Relaxed structures from a DFT study of H on Se's site in free-standing monolayer InSe

They can include metastable forms and reference structures, such as a clean host or a free molecule. Learned potentials proposed many of the starting structures, and made any amorphous part.

A slab (HIn72Se71, charge +1), relaxed in rev-vdW-DF2:
144
Lattice="24.2958 0 0 -12.1479 21.0408 0 0 0 21" pbc="T T F"
Se -0.025 2.323 7.7
Se 4.107 2.323 7.815
Se 20.211 2.316 7.816
Se -2.028 5.851 7.838
Se 2.041 5.902 7.815
Se -10.12 19.865 7.838
Se 6.038 19.851 7.848
Se 10.087 19.852 7.816
Se 8.112 2.339 7.883
Se 12.149 2.337 7.89
Se 16.184 2.332 7.876
Se 10.139 5.85 7.894
Se 14.18 5.847 7.899
Se 18.221 5.846 7.885
Se 6.098 5.859 7.872
Se -4.053 9.342 7.907
Se -0.005 9.364 7.866
Se 4.057 9.363 7.883
Se 8.111 9.362 7.894
Se 12.158 9.357 7.906
Se 16.201 9.353 7.91
Se -6.081 12.854 7.917
Se -2.036 12.855 7.894
Se 2.016 12.855 7.887
Se 6.073 12.86 7.89
Se 10.128 12.863 7.899
Se 14.176 12.861 7.91
Se -8.109 16.367 7.907
Se -4.058 16.357 7.894
Se -0.015 16.357 7.89
Se 4.031 16.352 7.879
Se 8.087 16.357 7.876
Se 12.149 16.364 7.885
Se -6.066 19.861 7.866
Se -2.032 19.866 7.887
Se 2.004 19.862 7.879
In 2.002 3.494 8.884
In 24.269 0 9.034
In 22.258 3.484 9.034
In 18.211 3.5 9.148
In -0.009 7.026 9.126
In 10.112 17.528 9.148
In -8.092 21.026 9.126
In 8.062 21.02 9.115
In 6.102 3.525 9.151
In 10.136 3.513 9.182
In 14.171 3.507 9.182
In 4.079 7.029 9.151
In 8.125 7.029 9.179
In 12.161 7.02 9.192
In 16.2 7.014 9.191
In 20.247 7 9.176
In -6.074 10.517 9.206
In -2.028 10.522 9.182
In 2.021 10.522 9.17
In 6.086 10.529 9.182
In 10.135 10.529 9.192
In 14.179 10.524 9.203
In -8.102 14.029 9.206
In -4.053 14.025 9.196
In -0.009 14.022 9.183
In 4.042 14.021 9.178
In 8.098 14.026 9.182
In 12.15 14.029 9.191
In -6.074 17.53 9.182
In -2.034 17.528 9.183
In 2.011 17.526 9.175
In 6.055 17.523 9.159
In 14.161 17.541 9.177
In -4.05 21.036 9.17
In -0.009 21.037 9.178
In 4.03 21.03 9.159
In 2.316 3.675 11.695
In 24.181 0.095 11.841
In 22.296 3.36 11.84
In 4.036 0.014 11.928
In 0.005 6.996 11.928
In 8.046 21.01 11.922
In 6.118 3.536 11.964
In 10.138 3.514 11.989
In 14.182 3.505 11.99
In 18.233 3.496 11.957
In -4.007 6.938 11.988
In 4.096 7.037 11.964
In 8.131 7.032 11.987
In 12.167 7.02 12
In 16.214 7.009 12
In -6.061 10.5 12.015
In -2.023 10.504 11.988
In 2.014 10.51 11.977
In 6.088 10.529 11.989
In 10.138 10.534 12
In 14.184 10.527 12.011
In -8.11 14.049 12.015
In -4.055 14.024 12.003
In -0.011 14.017 11.991
In 4.039 14.018 11.985
In 8.102 14.036 11.99
In 12.152 14.044 12
In -6.087 17.544 11.988
In -2.039 17.529 11.991
In 2.01 17.525 11.983
In 6.054 17.522 11.966
In 10.12 17.549 11.957
In -10.168 17.609 11.988
In -4.063 21.037 11.977
In -0.013 21.037 11.985
In 4.029 21.029 11.966
H -0.505 2.046 12.294
Se 20.297 2.305 13.215
Se 4.006 2.368 13.217
Se -1.93 5.664 13.199
Se 2.029 5.792 13.217
Se 10.12 19.931 13.215
Se -10.232 20.044 13.199
Se 8.09 2.34 13.27
Se 12.152 2.334 13.279
Se 16.222 2.325 13.26
Se 10.135 5.847 13.285
Se 14.189 5.838 13.287
Se 18.248 5.812 13.275
Se 6.091 5.854 13.271
Se -4.019 9.285 13.274
Se 0.002 9.299 13.262
Se 4.047 9.343 13.27
Se 16.206 9.341 13.3
Se 8.107 9.36 13.285
Se 12.155 9.356 13.294
Se -2.03 12.837 13.285
Se 2.016 12.838 13.275
Se -6.079 12.855 13.291
Se 6.073 12.864 13.279
Se 10.126 12.876 13.287
Se 14.168 12.872 13.3
Se -8.141 16.425 13.274
Se -4.07 16.371 13.285
Se -0.013 16.357 13.278
Se 4.039 16.358 13.271
Se 8.1 16.393 13.26
Se 12.132 16.405 13.275
Se -6.119 19.9 13.262
Se -2.046 19.874 13.275
Se 2.013 19.867 13.271
Se 6.058 19.863 13.256

A slab (HIn72Se71, net moment 1 μB), relaxed in rev-vdW-DF2:
144
Lattice="24.2958 0 0 -12.1479 21.0408 0 0 0 21" pbc="T T F"
Se 0.041 2.389 7.708
Se 4.102 2.334 7.791
Se 20.199 2.3 7.809
Se -2.029 5.882 7.795
Se 2.057 5.868 7.795
Se 8.13 2.332 7.853
Se 12.154 2.332 7.866
Se 16.182 2.327 7.864
Se 18.214 5.848 7.857
Se 6.101 5.863 7.854
Se 10.139 5.857 7.874
Se 14.174 5.853 7.876
Se -4.058 9.352 7.881
Se 0.005 9.357 7.851
Se 4.067 9.362 7.879
Se 8.114 9.373 7.889
Se 12.155 9.373 7.898
Se 16.195 9.367 7.894
Se -6.084 12.865 7.908
Se -2.028 12.85 7.885
Se 2.027 12.852 7.886
Se 6.086 12.87 7.904
Se 10.131 12.882 7.91
Se 14.17 12.881 7.912
Se -8.11 16.382 7.902
Se -4.05 16.355 7.886
Se -0.003 16.35 7.888
Se 4.045 16.352 7.89
Se 8.11 16.385 7.913
Se 12.144 16.392 7.903
Se -10.112 19.895 7.866
Se -6.058 19.864 7.859
Se -2.02 19.858 7.877
Se 2.016 19.856 7.88
Se 6.059 19.857 7.874
Se 10.115 19.9 7.885
In -2.018 3.498 8.999
In 4.076 0.024 9.135
In 0.01 0.102 9.08
In 2.067 3.518 9.055
In 6.098 3.511 9.115
In 18.215 3.503 9.13
In -4.044 7 9.145
In 0.018 7 9.099
In 4.059 7.01 9.139
In 8.105 -0.001 9.155
In 20.219 0 9.17
In 10.139 3.512 9.154
In 14.17 3.509 9.158
In 8.116 7.027 9.162
In 12.157 7.027 9.173
In 16.2 7.019 9.165
In -6.071 10.522 9.189
In -2.019 10.506 9.162
In 2.025 10.509 9.163
In 6.084 10.527 9.184
In 10.132 10.54 9.191
In 14.177 10.538 9.192
In -8.1 14.049 9.201
In -4.046 14.022 9.184
In -0.002 14.012 9.177
In 4.046 14.019 9.185
In 8.104 14.046 9.201
In 12.15 14.058 9.201
In -6.068 17.539 9.172
In -2.026 17.524 9.175
In 2.02 17.522 9.177
In 6.061 17.531 9.181
In -10.129 17.573 9.183
In 10.131 17.574 9.197
In -0.002 21.038 9.165
In 4.039 21.033 9.162
In 22.277 3.193 11.849
In 4.054 0.02 11.942
In -0.115 0.379 11.897
In 2.132 3.407 11.867
In 6.131 3.516 11.921
In 18.192 3.5 11.937
In 0 6.915 11.903
In 4.043 6.962 11.948
In 10.144 3.512 11.959
In 14.165 3.508 11.963
In 20.29 6.915 11.953
In 8.115 7.028 11.968
In 12.158 7.027 11.979
In 16.205 7.018 11.971
In -6.056 10.498 11.997
In -2.015 10.471 11.968
In 2.012 10.47 11.969
In 6.072 10.509 11.991
In 10.131 10.543 11.998
In 14.18 10.542 11.999
In -4.045 14.01 11.99
In -0.006 13.995 11.984
In 4.035 14 11.991
In -8.107 14.065 12.009
In 8.103 14.052 12.008
In 12.15 14.073 12.009
In -6.075 17.538 11.977
In -2.032 17.518 11.981
In 2.012 17.513 11.984
In 6.051 17.518 11.987
In -10.168 17.649 11.989
In 10.139 17.621 12.007
In -4.054 21.038 11.963
In -0.011 21.034 11.971
In 4.025 21.028 11.969
In 8.037 21.023 11.981
H 0.783 2.233 12.456
Se -1.969 5.605 13.129
Se 4.138 2.347 13.239
Se 8.124 2.34 13.244
Se 16.181 2.33 13.249
Se 2.009 5.722 13.194
Se 6.09 5.837 13.237
Se 18.228 5.824 13.244
Se -0.004 9.246 13.229
Se -4.024 9.271 13.247
Se -10.246 20.067 13.163
Se 12.15 2.334 13.26
Se 20.178 2.315 13.26
Se 10.133 5.847 13.257
Se 14.18 5.844 13.259
Se 4.041 9.3 13.25
Se 16.201 9.347 13.278
Se 8.107 9.355 13.276
Se 12.155 9.362 13.28
Se -2.026 12.81 13.267
Se 2.013 12.807 13.268
Se -6.077 12.853 13.275
Se 6.074 12.853 13.279
Se 10.131 12.883 13.292
Se 14.17 12.883 13.292
Se -0.011 16.338 13.271
Se 4.032 16.339 13.279
Se -8.135 16.435 13.265
Se -4.058 16.354 13.273
Se 8.109 16.409 13.277
Se 12.147 16.424 13.292
Se 6.031 19.85 13.278
Se -6.088 19.88 13.253
Se -2.037 19.864 13.259
Se 2.005 19.858 13.264
Se 10.144 20.001 13.252

A slab (HIn72Se71, charge -1), relaxed in rev-vdW-DF2:
144
Lattice="24.2958 0 0 -12.1479 21.0408 0 0 0 21" pbc="T T F"
Se 4.107 2.342 7.737
Se 2.063 5.874 7.732
Se 8.145 2.333 7.779
Se 12.168 2.329 7.799
Se 16.195 2.321 7.815
Se 20.236 2.296 7.788
Se 0.035 2.399 7.775
Se -2.021 5.83 7.769
Se 18.237 5.836 7.829
Se 6.112 5.871 7.779
Se 10.158 5.861 7.801
Se 14.195 5.853 7.82
Se 0.001 9.339 7.811
Se 4.071 9.371 7.804
Se 8.127 9.383 7.812
Se 12.171 9.378 7.833
Se 16.207 9.363 7.847
Se -2.038 12.843 7.833
Se 2.017 12.846 7.825
Se 6.084 12.875 7.829
Se 10.14 12.894 7.845
Se -0.016 16.347 7.831
Se -4.066 16.357 7.835
Se 4.035 16.35 7.831
Se -10.144 19.928 7.838
Se -6.079 19.877 7.824
Se -2.03 19.859 7.822
Se 2.011 19.852 7.823
Se 6.062 19.858 7.84
Se -4.056 9.332 7.853
Se -6.09 12.864 7.867
Se 14.175 12.888 7.861
Se -8.13 16.399 7.874
Se 8.104 16.389 7.851
Se 12.146 16.413 7.866
Se 10.125 19.921 7.866
In 2.083 3.535 9.047
In 6.104 3.513 9.039
In 4.04 0.043 9.102
In 8.093 0.008 9.099
In 10.15 3.514 9.079
In 14.185 3.504 9.098
In 18.251 3.475 9.088
In -4.002 6.967 9.118
In 0.012 6.964 9.054
In 4.06 7.012 9.064
In 8.127 7.033 9.082
In 12.174 7.029 9.105
In 16.225 7.01 9.118
In -6.062 10.517 9.147
In -2.018 10.497 9.117
In 2.025 10.497 9.101
In 6.089 10.531 9.104
In 10.143 10.55 9.118
In 14.19 10.544 9.136
In -4.051 14.024 9.133
In -0.01 14.007 9.118
In 4.041 14.014 9.117
In 8.103 14.052 9.129
In 12.154 14.078 9.145
In -2.038 17.524 9.117
In 2.01 17.518 9.118
In 6.058 17.53 9.128
In -6.081 17.552 9.128
In 10.119 17.599 9.148
In -0.007 21.037 9.103
In 4.039 21.028 9.112
In 20.232 0.007 9.153
In 0.005 0.108 9.209
In 22.269 3.492 9.157
In -8.103 14.063 9.158
In -10.143 17.626 9.158
In 6.184 3.529 11.841
In 8.075 0.01 11.907
In 3.999 0.067 11.917
In 2.218 3.464 11.851
In 10.168 3.516 11.883
In 14.173 3.503 11.902
In 18.204 3.47 11.893
In -3.95 6.854 11.93
In 0.014 6.875 11.864
In 4.071 6.986 11.872
In 8.137 7.039 11.886
In 12.179 7.031 11.911
In 16.232 7.008 11.924
In -2.014 10.458 11.921
In 2.012 10.456 11.907
In 6.081 10.514 11.909
In 14.194 10.547 11.942
In 10.145 10.552 11.924
In -4.052 14.013 11.939
In -0.018 13.987 11.925
In 4.025 13.988 11.923
In 8.091 14.04 11.935
In -2.05 17.518 11.924
In 1.995 17.506 11.924
In 6.033 17.5 11.933
In -6.096 17.557 11.932
In -0.026 21.033 11.91
In 4.004 21.02 11.919
In -0.293 0.549 12.024
In 22.375 3.028 11.993
In -6.044 10.489 11.954
In -8.115 14.089 11.965
In 12.155 14.092 11.951
In 10.098 17.601 11.955
In -10.209 17.74 11.969
In 8.014 20.996 11.973
H 0.998 2.381 12.583
Se -1.925 5.562 13.135
Se 12.157 2.333 13.197
Se 16.162 2.321 13.197
Se 4.244 2.385 13.201
Se 8.167 2.353 13.181
Se 2.075 5.791 13.164
Se 14.19 5.842 13.197
Se 18.24 5.805 13.199
Se 6.124 5.857 13.156
Se 10.151 5.854 13.18
Se -4.017 9.249 13.196
Se 0.001 9.237 13.169
Se 4.063 9.32 13.183
Se 16.206 9.344 13.228
Se 8.121 9.366 13.196
Se 12.163 9.365 13.211
Se -2.034 12.807 13.213
Se 2.003 12.799 13.202
Se 6.066 12.843 13.209
Se -6.084 12.857 13.223
Se 10.131 12.885 13.22
Se 14.168 12.885 13.239
Se -0.03 16.331 13.209
Se 4.005 16.319 13.217
Se -4.074 16.358 13.219
Se 8.073 16.366 13.224
Se 12.131 16.428 13.241
Se -8.162 16.462 13.212
Se 1.977 19.847 13.206
Se 5.979 19.818 13.236
Se -6.11 19.9 13.194
Se -2.053 19.864 13.196
Se -10.302 20.147 13.158
Se 20.11 2.278 13.268
Se 10.051 19.894 13.266
